Relaxed structures: Pnma LaAsTe(100) on P63mc ZnO(10-10)

2 cells of LaAsTe(100) on 5 of ZnO(10-10), with [010] along [2-423]; the film is strained by −0.5% and −2.5% in the plane and +1.4% along its normal. The learned potential PET-MAD placed the film on the substrate, for up to three pairs of terminations. DFT then relaxed up to 6 Å on each side of the interface, with the rest of the substrate held and the rest of the film rigid, and the same atoms of each slab alone.

The interface (24 As, 24 La, 80 O, 24 Te and 80 Zn atoms), relaxed in r2SCAN+rVV10:
232
Lattice="-6.4641 5.2019 0 -3.232 -10.4037 0 0 0 60.48" pbc="T T F"
O -4.851 -7.187 7.406
O -8.083 -1.985 7.406
O -4.851 -1.985 7.406
O -1.619 -1.985 7.406
O -4.851 3.217 7.406
Zn -8.087 -5.376 7.73
Zn -4.855 -5.376 7.73
Zn -8.087 -0.175 7.73
Zn -4.855 -0.175 7.73
Zn -1.623 -0.175 7.73
Zn -6.467 -7.796 8.208
Zn -3.235 -7.796 8.208
Zn -6.467 -2.594 8.208
Zn -3.235 -2.594 8.208
Zn -6.467 2.608 8.208
O -3.239 -9.76 8.334
O -6.471 -4.558 8.334
O -3.239 -4.558 8.334
O -6.471 0.644 8.334
O -3.239 0.644 8.334
O -6.465 -7.169 10.164
O -3.233 -7.169 10.164
Zn -6.465 -5.21 10.237
Zn -3.233 -5.21 10.237
O -6.465 -1.967 10.164
O -3.233 -1.967 10.164
Zn -6.465 -0.008 10.237
Zn -3.233 -0.008 10.237
O -6.465 3.234 10.164
Zn -6.465 5.194 10.237
Zn -4.849 -7.779 11.082
O -8.081 -4.558 11.113
O -4.849 -4.558 11.113
O -1.617 -4.558 11.113
Zn -8.081 -2.577 11.082
Zn -4.849 -2.577 11.082
Zn -1.617 -2.577 11.082
O -4.849 0.644 11.113
O -1.617 0.644 11.113
Zn -4.849 2.624 11.082
O -4.848 -7.175 12.967
Zn -8.08 -5.2 12.967
Zn -4.848 -5.2 12.967
Zn -1.616 -5.2 12.967
O -8.08 -1.974 12.967
O -4.848 -1.973 12.967
O -1.616 -1.974 12.967
Zn -4.848 0.002 12.967
Zn -1.616 0.002 12.967
O -4.848 3.228 12.967
O -3.232 -9.776 13.9
Zn -6.464 -7.801 13.9
Zn -3.232 -7.801 13.9
O -6.464 -4.574 13.9
O -3.232 -4.574 13.9
Zn -6.464 -2.599 13.9
Zn -3.232 -2.599 13.9
O -6.464 0.627 13.9
O -3.232 0.627 13.9
Zn -6.464 2.603 13.9
Zn -3.232 -10.402 15.766
O -6.464 -7.175 15.766
O -3.232 -7.175 15.766
Zn -6.464 -5.2 15.766
Zn -3.232 -5.2 15.766
O -6.464 -1.973 15.766
O -3.232 -1.974 15.766
Zn -6.464 0.002 15.766
Zn -3.232 0.002 15.766
O -6.464 3.228 15.766
Zn -4.848 -7.801 16.699
O -8.08 -4.574 16.699
O -4.848 -4.574 16.699
O -1.616 -4.574 16.699
Zn -8.08 -2.599 16.699
Zn -4.848 -2.599 16.699
Zn -1.616 -2.599 16.699
O -4.848 0.627 16.699
O -1.616 0.627 16.699
Zn -4.848 2.603 16.699
O -4.848 -7.175 18.565
Zn -8.08 -5.2 18.565
Zn -4.848 -5.2 18.565
Zn -1.616 -5.2 18.565
O -8.08 -1.974 18.565
O -4.848 -1.973 18.565
O -1.616 -1.974 18.565
Zn -4.848 0.002 18.565
Zn -1.616 0.002 18.565
O -4.848 3.228 18.565
O -3.232 -9.776 19.498
Zn -6.464 -7.801 19.498
Zn -3.232 -7.801 19.498
O -6.464 -4.574 19.498
O -3.232 -4.574 19.498
Zn -6.464 -2.599 19.498
Zn -3.232 -2.599 19.498
O -6.464 0.627 19.498
O -3.232 0.627 19.498
Zn -6.464 2.603 19.498
Zn -3.232 -10.402 21.364
O -6.464 -7.175 21.364
O -3.232 -7.175 21.364
Zn -6.464 -5.2 21.364
Zn -3.232 -5.2 21.364
O -6.464 -1.973 21.364
O -3.232 -1.974 21.364
Zn -6.464 0.002 21.364
Zn -3.232 0.002 21.364
O -6.464 3.228 21.364
Zn -4.848 -7.801 22.297
O -8.08 -4.574 22.297
O -4.848 -4.574 22.297
O -1.616 -4.574 22.297
Zn -8.08 -2.599 22.297
Zn -4.848 -2.599 22.297
Zn -1.616 -2.599 22.297
O -4.848 0.627 22.297
O -1.616 0.627 22.297
Zn -4.848 2.603 22.297
O -4.852 -7.156 24.143
Zn -8.029 -5.239 24.132
O -7.997 -1.966 24.15
Zn -1.663 -0.055 24.088
Zn -4.853 -5.17 24.179
O -4.862 -2.017 24.209
O -1.641 -2.013 24.191
Zn -8.02 0.007 24.179
Zn -4.885 -0.04 24.153
O -4.885 3.18 24.232
O -3.253 -9.736 24.859
Zn -6.418 -7.838 25.04
Zn -3.19 -7.757 24.977
O -3.238 0.595 25.041
O -6.478 -4.617 25.129
O -3.2 -4.638 25.061
Zn -3.244 -2.696 25.12
Zn -6.548 2.54 25.138
Zn -6.478 -2.643 25.181
O -6.418 0.589 25.201
Zn -0.115 0.073 26.632
O -3.096 -7.227 26.845
Zn -3.147 -0.175 26.822
O -6.388 -7.3 26.989
Zn -3.137 -5.245 26.992
O -3.256 -2.088 27.011
Zn -6.474 -5.285 27.051
O -6.503 -2.066 27.133
O -6.554 3.283 27.101
Zn -6.439 -0.086 27.152
Zn -4.908 2.389 27.294
O -8.217 -4.706 27.685
Zn -4.868 -2.881 27.737
Zn -4.643 -7.744 27.817
O -4.811 -4.733 27.773
O -1.571 -4.599 27.845
O -4.681 0.584 27.846
O -1.622 0.625 27.803
Zn -8.13 -2.768 28.006
Zn -1.89 -2.832 28.328
La -6.19 4.512 29.402
La -3.249 1.145 29.682
Te -3.272 -8.038 30.28
As -2.442 -1.644 30.423
Te -6.554 -6.058 30.562
As -6.105 1.446 30.875
Te -6.262 -2.271 31.955
As -0.624 -1.875 32.08
Te -3.274 -4.803 32.203
As -4.254 1.028 32.526
La -8.178 -4.55 33.032
La -4.984 -7.254 33.087
La -3.514 -1.99 33.493
La -6.961 0.354 33.592
Te -4.676 2.901 34.412
As -5.312 -4.479 34.465
Te -1.429 0.321 34.588
As -2.262 -7.139 34.697
As -4.367 -6.402 36.005
As -7.599 -3.801 36.005
Te -1.885 -3.361 36.035
Te -5.117 -0.76 36.035
La -3.124 1.634 37.09
La -6.356 4.235 37.09
La -4.742 -3.567 37.534
La -7.974 -0.966 37.534
Te -3.499 -8.563 38.588
Te -6.731 -5.962 38.588
As -2.749 -1.201 38.619
As -5.981 1.4 38.619
Te -3.141 -4.916 40.039
Te -6.373 -2.315 40.039
As -0.655 -1.874 40.007
As -3.887 0.727 40.007
La -5.131 -7.311 41.096
La -8.363 -4.71 41.096
La -3.517 -2.109 41.538
La -6.749 0.492 41.538
As -2.271 -7.078 42.623
As -5.503 -4.477 42.623
Te -1.524 0.283 42.592
Te -4.756 2.884 42.592
As -4.367 -6.402 44.013
As -7.599 -3.801 44.013
Te -1.885 -3.361 44.043
Te -5.117 -0.76 44.043
La -3.124 1.634 45.098
La -6.356 4.235 45.098
La -4.742 -3.567 45.542
La -7.974 -0.966 45.542
Te -3.499 -8.563 46.597
Te -6.731 -5.962 46.597
As -2.749 -1.201 46.627
As -5.981 1.4 46.627
As -0.637 -1.843 47.981
As -3.869 0.758 47.981
Te -3.11 -4.857 48.097
Te -6.342 -2.256 48.097
La -5.167 -7.34 49.091
La -8.399 -4.739 49.091
La -3.433 -1.965 49.529
La -6.665 0.636 49.529
As -2.251 -7.06 50.54
As -5.483 -4.459 50.54
Te -1.486 0.324 50.537
Te -4.718 2.925 50.537
As -4.34 -6.368 51.953
As -7.572 -3.767 51.953
Te -1.766 -3.184 52.255
Te -4.998 -0.583 52.255
La -4.721 -3.538 53.077
La -7.953 -0.937 53.077

The strained slab of Pnma LaAsTe(100) alone (24 As, 24 La and 24 Te atoms), relaxed in r2SCAN+rVV10:
72
Lattice="-6.4641 5.2019 0 -3.232 -10.4037 0 0 0 38.4" pbc="T T F"
La -3.098 1.611 7.43
La -6.33 4.212 7.431
Te -3.395 -8.462 8.313
Te -6.627 -5.861 8.313
As -2.74 -1.243 8.581
As -5.972 1.357 8.582
Te -3.115 -4.929 9.979
Te -6.348 -2.328 9.979
As -0.645 -1.892 10.04
As -3.877 0.709 10.04
La -5.041 -7.218 10.983
La -8.273 -4.617 10.983
La -3.582 -2.208 11.443
La -6.814 0.393 11.443
Te -1.513 0.262 12.37
Te -4.745 2.863 12.37
As -2.252 -7.097 12.489
As -5.484 -4.496 12.489
As -4.361 -6.442 13.889
As -7.593 -3.841 13.889
Te -1.879 -3.401 13.919
Te -5.111 -0.8 13.919
La -3.118 1.594 14.975
La -6.35 4.195 14.975
La -4.736 -3.607 15.418
La -7.968 -1.006 15.418
Te -3.493 -8.603 16.473
Te -6.725 -6.002 16.473
As -2.743 -1.241 16.503
As -5.975 1.36 16.503
Te -3.135 -4.956 17.924
Te -6.368 -2.355 17.924
As -0.649 -1.914 17.892
As -3.881 0.686 17.892
La -5.126 -7.351 18.981
La -8.358 -4.75 18.981
La -3.511 -2.149 19.422
La -6.743 0.452 19.422
As -2.266 -7.118 20.508
As -5.498 -4.518 20.508
Te -1.518 0.243 20.476
Te -4.75 2.844 20.476
As -4.361 -6.442 21.898
As -7.593 -3.841 21.898
Te -1.879 -3.401 21.927
Te -5.111 -0.8 21.927
La -3.118 1.594 22.983
La -6.35 4.195 22.983
La -4.736 -3.607 23.427
La -7.968 -1.006 23.427
Te -3.493 -8.603 24.481
Te -6.725 -6.002 24.481
As -2.743 -1.241 24.511
As -5.975 1.36 24.511
As -0.631 -1.883 25.865
As -3.864 0.718 25.865
Te -3.105 -4.897 25.982
Te -6.337 -2.296 25.982
La -5.161 -7.38 26.975
La -8.393 -4.779 26.975
La -3.428 -2.005 27.413
La -6.66 0.596 27.413
As -2.245 -7.1 28.425
As -5.478 -4.499 28.425
Te -1.481 0.284 28.421
Te -4.713 2.885 28.421
As -4.334 -6.408 29.837
As -7.566 -3.807 29.837
Te -1.76 -3.224 30.139
Te -4.992 -0.623 30.139
La -4.715 -3.578 30.962
La -7.947 -0.978 30.962
